Relaxed point defects in Mg2C (Fm-3m)

Each is one defect in a periodic cell, named by the atoms that it adds and removes. Nearby atoms may have rearranged, and its site needn't be the most stable one. Unless it was free, the lattice is the bulk crystal's, which may come from another functional.

One interstitial Fe atom (C20FeMg40, charge +4, atomic moments summing to 2.3 μB), loosely relaxed in r2SCAN:
61
Lattice="-2.7109 5.4218 8.1328 8.1328 5.4218 2.7109 -8.1328 5.4218 -2.7109" pbc="T T T"
Mg -6.771 6.759 -1.392
Mg -4.068 6.782 -1.355
Mg -4.031 4.084 -1.313
C -2.711 2.71 -0.001
C -5.401 5.399 -0.021
C -0.019 5.402 0.022
C -2.711 8.133 -0.002
Mg -1.39 4.085 1.312
Mg 1.363 4.082 1.313
Mg -6.685 6.71 1.255
Mg -4.023 6.758 1.319
Mg -4.025 9.505 1.32
Mg -4.067 4.059 1.356
Mg -1.356 6.787 1.355
Mg 1.347 6.76 1.395
Mg 4.099 6.759 1.395
Mg -1.353 9.483 1.354
Mg 1.349 9.503 1.391
C -2.733 5.442 2.69
C 2.729 5.441 2.687
C 8.112 5.443 2.729
Fe -8.133 8.132 2.707
C -5.531 8.13 2.713
C 0.025 8.132 2.743
C -2.733 10.822 2.689
C 0.004 2.709 2.821
Mg -1.455 4.127 3.972
Mg 1.451 4.129 3.963
Mg -1.361 6.787 4.03
Mg 6.742 6.759 4.022
Mg -1.362 9.469 4.027
Mg -1.458 12.128 3.97
Mg -4.028 6.761 4.073
Mg 1.391 6.79 4.063
Mg 4.066 6.785 4.066
Mg -4.028 9.505 4.072
Mg 1.392 9.47 4.056
Mg -4.107 12.184 4.058
Mg -9.58 9.555 4.164
Mg -6.675 9.556 4.16
C 0.001 5.223 5.422
C -2.678 8.132 5.395
C 2.678 8.134 5.447
C -5.401 10.865 5.442
C -0.001 11.041 5.419
C -2.601 13.555 5.417
Mg -4.066 6.782 6.774
Mg -1.394 6.794 6.785
Mg 1.362 6.794 6.814
Mg -4.067 9.478 6.776
Mg -1.391 9.475 6.78
Mg 1.36 9.475 6.813
Mg 4.028 9.505 6.769
Mg -4.108 12.181 6.811
Mg -1.449 12.136 6.88
Mg 1.454 12.137 6.868
C -0.004 13.556 8.024
C -0.027 8.131 8.1
C 2.732 10.823 8.151
Mg 1.355 9.48 9.486
Mg 4.024 9.506 9.521

One interstitial Fe atom (C20FeMg40, atomic moments summing to 1.9 μB), relaxed in r2SCAN:
61
Lattice="-2.7109 5.4218 8.1328 8.1328 5.4218 2.7109 -8.1328 5.4218 -2.7109" pbc="T T T"
Mg -6.785 6.776 -1.376
Mg -4.069 4.064 -1.332
Mg -4.076 6.773 -1.35
C -2.711 2.71 -0.001
C -5.414 5.418 -0.002
C -0.009 5.419 0
C -2.711 8.132 -0.001
Mg -1.354 4.066 1.329
Mg 1.348 4.066 1.332
Mg -6.73 6.739 1.31
Mg -1.346 6.776 1.347
Mg -1.346 9.492 1.348
Mg -4.06 4.068 1.364
Mg 4.056 4.068 1.361
Mg -4.043 6.778 1.357
Mg 1.363 6.776 1.377
Mg 4.064 6.777 1.378
Mg -4.042 9.486 1.356
Mg 1.363 9.488 1.373
C 0.003 2.711 2.68
C -2.712 5.424 2.701
C 2.719 5.424 2.709
C 8.124 5.425 2.711
Fe -8.132 8.132 2.71
C -5.393 8.132 2.714
C 0.001 8.132 2.719
C -2.712 10.84 2.701
Mg -1.402 4.1 4.016
Mg 1.403 4.101 4.018
Mg 6.779 6.78 4.041
Mg -1.401 12.16 4.019
Mg -4.045 6.777 4.057
Mg -1.348 6.784 4.057
Mg 1.363 6.786 4.073
Mg 4.073 6.774 4.075
Mg -9.536 9.526 4.109
Mg -6.732 9.524 4.112
Mg -4.046 9.489 4.058
Mg -1.349 9.476 4.056
Mg 1.364 9.476 4.071
Mg -4.087 12.199 4.072
C -0.001 5.399 5.42
C -2.701 8.132 5.419
C 2.701 8.132 5.422
C -5.421 10.846 5.43
C 0 10.865 5.422
C -2.74 13.554 5.417
Mg -4.073 6.773 6.767
Mg -1.365 6.789 6.77
Mg 1.348 6.788 6.786
Mg -4.073 9.489 6.766
Mg -1.364 9.479 6.769
Mg 1.348 9.478 6.784
Mg 4.045 9.489 6.785
Mg -4.09 12.199 6.775
Mg -1.403 12.164 6.824
Mg 1.402 12.163 6.825
C -0.001 8.133 8.122
C 2.712 10.84 8.14
C -0.004 13.554 8.161
Mg 4.042 9.484 9.485

One interstitial Fe atom (C20FeMg40, charge -2, atomic moments summing to 2 μB), loosely relaxed in r2SCAN:
61
Lattice="-2.7109 5.4218 8.1328 8.1328 5.4218 2.7109 -8.1328 5.4218 -2.7109" pbc="T T T"
Mg -6.784 6.779 -1.377
Mg -4.08 6.777 -1.351
Mg -4.068 4.06 -1.334
C -0.01 0.013 0
C -2.711 2.71 -0.002
C -5.413 5.408 -0.002
C -0.011 5.408 -0.001
C -2.711 8.132 -0.001
Mg -1.354 4.062 1.332
Mg 1.349 4.064 1.332
Mg -6.728 6.735 1.308
Mg -1.342 6.78 1.348
Mg -1.343 9.487 1.349
Mg -4.06 4.064 1.367
Mg 4.053 4.064 1.361
Mg -4.045 6.782 1.356
Mg 1.362 6.778 1.377
Mg 4.065 6.781 1.376
Mg -4.045 9.483 1.356
Mg 1.361 9.485 1.374
C 0.004 2.711 2.69
C -2.712 5.435 2.699
C 2.722 5.435 2.709
Fe -8.133 8.132 2.71
C -5.402 8.132 2.714
C 0.003 8.132 2.716
C -2.711 10.83 2.7
Mg -1.402 4.107 4.014
Mg 1.405 4.109 4.018
Mg 6.779 6.784 4.044
Mg -1.402 12.155 4.017
Mg -4.045 6.78 4.058
Mg -1.342 6.789 4.06
Mg 1.361 6.792 4.078
Mg 4.073 6.778 4.079
Mg -9.538 9.531 4.111
Mg -6.731 9.53 4.114
Mg -4.046 9.486 4.059
Mg -1.343 9.471 4.059
Mg 1.36 9.472 4.078
Mg -4.087 12.202 4.071
C 0 5.422 5.42
C -2.704 8.132 5.416
C 2.704 8.133 5.424
C 0 10.843 5.422
C -5.422 10.856 5.431
C -2.731 13.554 5.416
Mg -4.072 6.777 6.763
Mg -1.361 6.793 6.763
Mg 1.343 6.793 6.782
Mg -4.072 9.485 6.762
Mg -1.361 9.473 6.764
Mg 1.342 9.473 6.781
Mg 4.045 9.486 6.783
Mg -4.088 12.203 6.775
Mg -1.405 12.156 6.824
Mg 1.402 12.157 6.827
C -0.004 8.132 8.125
C 2.712 10.829 8.142
C -0.005 13.553 8.153
Mg 4.044 9.481 9.486

One interstitial Fe atom (C20FeMg40, charge -1, atomic moments summing to 2 μB), loosely relaxed in r2SCAN:
61
Lattice="-2.7109 5.4218 8.1328 8.1328 5.4218 2.7109 -8.1328 5.4218 -2.7109" pbc="T T T"
Mg -6.785 6.776 -1.379
Mg -4.077 6.774 -1.352
Mg -4.07 4.063 -1.331
C -2.711 2.71 -0.002
C -5.414 5.415 -0.002
C -0.01 5.415 -0.001
C -2.711 8.132 -0.001
Mg -1.353 4.065 1.329
Mg 1.348 4.066 1.33
Mg -6.73 6.738 1.309
Mg -1.346 6.777 1.349
Mg -4.062 4.067 1.364
Mg 4.056 4.068 1.36
Mg -4.042 6.779 1.357
Mg 1.362 6.776 1.379
Mg 4.063 6.778 1.379
Mg -4.042 9.486 1.357
Mg -1.346 9.49 1.35
Mg 1.363 9.487 1.376
C 0.004 2.711 2.684
C -2.712 5.428 2.7
C 2.72 5.428 2.709
C 8.124 5.428 2.711
Fe -8.133 8.132 2.71
C -5.397 8.132 2.714
C 0.002 8.132 2.718
C -2.711 10.837 2.701
Mg -1.402 4.103 4.016
Mg 1.403 4.104 4.018
Mg 6.78 6.78 4.041
Mg -1.401 12.159 4.019
Mg -4.043 6.777 4.057
Mg -1.345 6.786 4.059
Mg 1.362 6.787 4.075
Mg 4.071 6.775 4.075
Mg -9.536 9.527 4.11
Mg -6.732 9.526 4.113
Mg -4.043 9.488 4.058
Mg -1.346 9.476 4.058
Mg 1.362 9.476 4.075
Mg -4.089 12.199 4.072
C -0.001 5.414 5.42
C -2.703 8.132 5.418
C 2.703 8.132 5.423
C -5.422 10.849 5.43
C 0 10.851 5.422
C -2.736 13.554 5.417
Mg -4.071 6.774 6.767
Mg -1.362 6.789 6.766
Mg 1.345 6.788 6.783
Mg -4.071 9.488 6.765
Mg -1.362 9.477 6.766
Mg 1.345 9.477 6.782
Mg 4.043 9.488 6.784
Mg -4.091 12.2 6.774
Mg -1.404 12.161 6.824
Mg 1.402 12.161 6.825
C -0.002 8.132 8.124
C 2.712 10.836 8.141
C -0.004 13.554 8.157
Mg 4.042 9.484 9.484

One interstitial Fe atom (C20FeMg40, charge +3, atomic moments summing to 4.2 μB), relaxed in r2SCAN:
61
Lattice="-2.7109 5.4218 8.1328 8.1328 5.4218 2.7109 -8.1328 5.4218 -2.7109" pbc="T T T"
Mg -6.781 6.768 -1.395
Mg -4.08 6.78 -1.356
Mg -4.041 4.076 -1.32
C -0.019 0.022 0.013
C -2.711 2.71 -0.001
C -5.404 5.399 -0.015
C -0.018 5.399 0.014
C -2.711 8.133 -0.001
Mg -1.38 4.076 1.316
Mg 1.353 4.075 1.314
Mg -6.693 6.688 1.26
Mg -4.029 6.768 1.33
Mg -4.029 9.497 1.332
Mg -4.065 4.063 1.367
Mg 4.053 4.064 1.355
Mg -1.343 6.78 1.353
Mg 1.358 6.766 1.394
Mg 4.089 6.768 1.391
Mg -1.342 9.485 1.355
Mg 1.358 9.496 1.394
C -2.727 5.444 2.692
C 2.728 5.443 2.695
Fe -8.133 8.132 2.709
C -5.518 8.131 2.704
C 0.023 8.131 2.723
C -2.725 10.821 2.694
C -0.006 2.711 2.809
Mg -1.45 4.153 3.979
Mg 1.441 4.153 3.973
Mg -1.343 6.8 4.045
Mg 6.753 6.767 4.029
Mg -1.342 9.462 4.043
Mg -1.448 12.109 3.981
Mg -4.026 6.77 4.063
Mg 1.376 6.8 4.077
Mg 4.067 6.78 4.08
Mg -4.026 9.495 4.063
Mg 1.376 9.463 4.076
Mg -6.685 9.576 4.149
Mg -4.107 12.192 4.067
Mg -9.573 9.577 4.158
C -0.001 5.318 5.42
C -2.695 8.133 5.398
C 2.695 8.133 5.443
C -5.408 10.865 5.437
C 0.001 10.946 5.421
C -2.615 13.553 5.426
Mg -4.067 6.779 6.763
Mg -1.377 6.801 6.764
Mg 1.342 6.802 6.797
Mg -4.067 9.484 6.762
Mg -1.375 9.465 6.765
Mg 1.342 9.464 6.797
Mg 4.026 9.496 6.779
Mg -4.104 12.189 6.8
Mg -1.44 12.112 6.87
Mg 1.448 12.112 6.863
C 0.005 13.555 8.034
C -0.024 8.132 8.118
C 2.726 10.821 8.15
Mg 4.03 9.495 9.51

One interstitial Fe atom (C48FeMg96, charge +1, atomic moments summing to 2.8 μB), relaxed in r2SCAN:
145
Lattice="5.4218 -10.8437 -5.4218 -5.4218 -5.4218 -10.8437 2.7109 10.8437 -8.1328" pbc="T T T"
C 2.711 -2.714 -21.687
Mg 1.355 -9.485 -20.331
Mg 1.355 -6.78 -20.333
Mg 1.357 -4.078 -20.334
Mg 4.066 -4.069 -20.328
Mg 1.359 -1.381 -20.331
C 2.71 -5.422 -18.974
C -0.001 -2.714 -18.979
C 5.418 -2.71 -18.974
C 2.72 -0.012 -18.963
C 0.002 2.714 -18.968
Mg 1.357 -12.187 -17.623
Mg 1.358 -9.483 -17.623
Mg 1.356 -6.772 -17.624
Mg -1.356 -4.067 -17.626
Mg 1.353 -4.065 -17.626
Mg 4.053 -4.067 -17.622
Mg -1.356 -1.355 -17.616
Mg 1.351 -1.355 -17.621
Mg 4.055 -1.357 -17.621
Mg -1.355 1.356 -17.581
Mg 1.355 1.357 -17.581
Mg -1.356 4.067 -17.579
C 0.013 -10.853 -16.28
C 2.714 -8.13 -16.26
C 0.009 -5.41 -16.282
C -2.71 -2.708 -16.263
C 2.704 -2.71 -16.267
C -0.002 0.002 -16.255
C 5.418 -0.001 -16.266
C -2.711 2.711 -16.256
C 2.711 2.71 -16.255
C -0.001 5.424 -16.255
Mg -1.298 -9.554 -14.988
Mg -1.296 -6.716 -14.982
Mg -1.351 -12.226 -14.914
Mg 1.36 -12.2 -14.912
Mg 1.382 -9.491 -14.912
Mg 1.381 -6.772 -14.914
Mg 4.075 -6.778 -14.903
Mg 1.352 -4.063 -14.92
Mg 4.057 -4.066 -14.917
Mg -1.354 -4.039 -14.915
Mg 1.35 -1.353 -14.914
Mg 4.053 -1.357 -14.915
Mg 6.752 -1.353 -14.909
Mg -1.359 -1.342 -14.906
Mg -1.357 1.361 -14.886
Mg 1.353 1.354 -14.888
Mg 4.061 1.353 -14.906
Mg -1.358 4.069 -14.887
Mg 1.351 4.064 -14.889
C -2.712 -10.808 -13.557
C 2.715 -10.843 -13.555
Fe -2.711 -8.132 -13.555
C -0.036 -8.131 -13.554
C -2.71 -5.457 -13.553
C 2.713 -5.423 -13.559
C -0.003 -2.707 -13.558
C 5.418 -2.713 -13.56
C -2.711 0.006 -13.551
C 2.708 -0.002 -13.554
C 5.422 2.707 -13.552
C 2.695 5.407 -13.567
C 8.119 0.009 -13.541
C -0.001 2.713 -13.541
Mg 1.356 -12.202 -12.199
Mg 1.383 -9.492 -12.196
Mg 4.077 -9.486 -12.2
Mg 1.383 -6.773 -12.198
Mg 4.079 -6.777 -12.199
Mg 1.36 -4.062 -12.211
Mg 4.068 -4.069 -12.21
Mg -4.071 -4.039 -12.196
Mg -1.352 -4.037 -12.199
Mg 1.355 -1.353 -12.209
Mg 4.063 -1.36 -12.21
Mg 6.774 -1.361 -12.197
Mg -1.354 -1.341 -12.2
Mg 4.065 1.342 -12.198
Mg 6.775 1.343 -12.198
Mg -1.353 1.361 -12.188
Mg 1.355 1.353 -12.19
Mg 4.063 4.038 -12.2
Mg -1.356 4.069 -12.189
Mg 1.352 4.062 -12.188
Mg 1.327 6.773 -12.2
Mg -1.29 -9.545 -12.125
Mg -4.124 -6.711 -12.122
Mg -1.287 -6.707 -12.117
C 2.712 -2.713 -10.858
C 2.714 -8.133 -10.847
C 0.016 -5.406 -10.832
C 5.423 -5.421 -10.847
C -2.711 -2.707 -10.846
C 0.002 0.002 -10.844
C 5.422 -0.006 -10.847
C 2.714 2.707 -10.84
C -0.002 5.423 -10.84
Mg 1.353 -9.489 -9.486
Mg 4.066 -9.486 -9.489
Mg 1.359 -6.776 -9.488
Mg 4.068 -6.775 -9.492
Mg -4.067 -4.068 -9.486
Mg -1.353 -4.062 -9.489
Mg 1.359 -4.064 -9.509
Mg 4.068 -4.07 -9.512
Mg -1.351 -1.353 -9.493
Mg 1.357 -1.354 -9.511
Mg 4.067 -1.361 -9.512
Mg 4.071 1.342 -9.492
Mg -1.341 1.357 -9.483
Mg 1.362 1.353 -9.484
Mg 4.065 4.039 -9.483
Mg 1.358 4.063 -9.479
Mg 1.33 6.772 -9.484
Mg -1.355 -6.774 -9.448
Mg 4.006 6.716 -9.417
C 5.421 -8.129 -8.134
C 2.711 -5.424 -8.144
C 0 -2.71 -8.144
C 5.421 -2.711 -8.143
C 2.713 -0.002 -8.144
C 0.006 2.71 -8.131
C 2.702 5.41 -8.116
Mg 4.062 -9.488 -6.776
Mg 1.353 -6.781 -6.777
Mg 4.067 -6.776 -6.78
Mg -1.358 -4.067 -6.778
Mg 1.355 -4.069 -6.818
Mg 4.066 -4.067 -6.819
Mg -1.353 -1.355 -6.78
Mg 1.356 -1.357 -6.818
Mg 4.066 -1.356 -6.818
Mg 1.359 1.355 -6.778
Mg 1.358 4.064 -6.772
Mg 1.355 6.773 -6.774
C 2.708 -2.714 -5.431
C -0.009 0.012 -5.436
Mg 1.287 -4.136 -4.149
Mg -1.383 -1.352 -4.07
Mg 1.29 -1.298 -4.142
Mg 1.352 1.381 -4.067
Mg 1.355 4.079 -4.064
C 0.036 -2.713 -2.712
